Relaxed crystal structures

MgTi6N8 (Fm-3m), relaxed in r2SCAN:
{"group": "Fm-3m", "cell": {"a": 8.371}, "sites": [["Mg", "4a", 0, 0, 0], ["Ti", "24d", 0, 0.25, 0.25], ["N", "8c", 0.25, 0.25, 0.25], ["N", "24e", 0.2477, 0, 0]]}

MgSc6N7 (R-3), relaxed in r2SCAN:
{"group": "R-3", "cell": {"a": 8.39, "c": 7.771}, "sites": [["Mg", "3a", 0, 0, 0], ["Sc", "18f", 0.4276, 0.1427, 0.0018], ["N", "3b", 0, 0, 0.5], ["N", "18f", 0.4253, 0.1389, 0.5028]]}

LiMgMo2N4 (P-3m1), relaxed in r2SCAN:
{"group": "P-3m1", "cell": {"a": 2.91, "c": 10.449}, "sites": [["Li", "1a", 0, 0, 0], ["Mg", "1b", 0, 0, 0.5], ["Mo", "2d", "1/3", "2/3", 0.7534], ["N", "2d", "1/3", "2/3", 0.1338], ["N", "2d", "1/3", "2/3", 0.3714]]}

CaNd6N7 (R-3), relaxed in r2SCAN:
{"group": "R-3", "cell": {"a": 9.611, "c": 8.895}, "sites": [["Ca", "3a", 0, 0, 0], ["Nd", "18f", 0.4277, 0.1425, 0.0021], ["N", "3b", 0, 0, 0.5], ["N", "18f", 0.4236, 0.1378, 0.5034]]}

CaTb3Y12N16 (Im-3m), relaxed in r2SCAN:
{"group": "Im-3m", "cell": {"a": 9.811}, "sites": [["Ca", "2a", 0, 0, 0], ["Tb", "6b", 0, 0.5, 0.5], ["Y", "24h", 0, 0.2489, 0.2489], ["N", "12e", 0.2558, 0, 0], ["N", "12d", 0.25, 0, 0.5], ["N", "8c", 0.25, 0.25, 0.25]]}

CaTb3Y12N16 (R3m), relaxed in r2SCAN:
{"group": "R3m", "cell": {"a": 13.875, "c": 8.496}, "sites": [["Ca", "3a", 0, 0, -0.0005], ["Tb", "9b", 0.2502, 0.7498, -0.0015], ["Y", "9b", 0.7497, 0.2503, 0.0014], ["Y", "9b", 0.5001, 0.4999, 0], ["Y", "18c", 0.2491, 0.0001, -0.0004], ["N", "3a", 0, 0, 0.5011], ["N", "9b", 0.2479, 0.7521, 0.496], ["N", "9b", 0.7523, 0.2477, 0.5039], ["N", "9b", 0.4999, 0.5001, 0.4999], ["N", "18c", 0.2501, -0.0001, 0.5005]]}

CaTb3Y12N16 (P4/mmm), relaxed in r2SCAN:
{"group": "P4/mmm", "cell": {"a": 9.813, "c": 9.896}, "sites": [["Ca", "2g", 0, 0, 0.2741], ["Tb", "2h", 0.5, 0.5, 0.247], ["Tb", "4i", 0, 0.5, 0.243], ["Y", "8r", 0.2473, 0.2473, 0.2514], ["Y", "4l", 0.2441, 0, 0], ["Y", "4m", 0.2717, 0, 0.5], ["Y", "4n", 0.2496, 0.5, 0], ["Y", "4o", 0.2544, 0.5, 0.5], ["N", "2g", 0, 0, 0.0665], ["N", "1c", 0.5, 0.5, 0], ["N", "1d", 0.5, 0.5, 0.5], ["N", "2f", 0, 0.5, 0], ["N", "2e", 0, 0.5, 0.5], ["N", "4j", 0.2467, 0.2467, 0], ["N", "4k", 0.2496, 0.2496, 0.5], ["N", "8s", 0.2583, 0, 0.2613], ["N", "8t", 0.2512, 0.5, 0.2495]]}
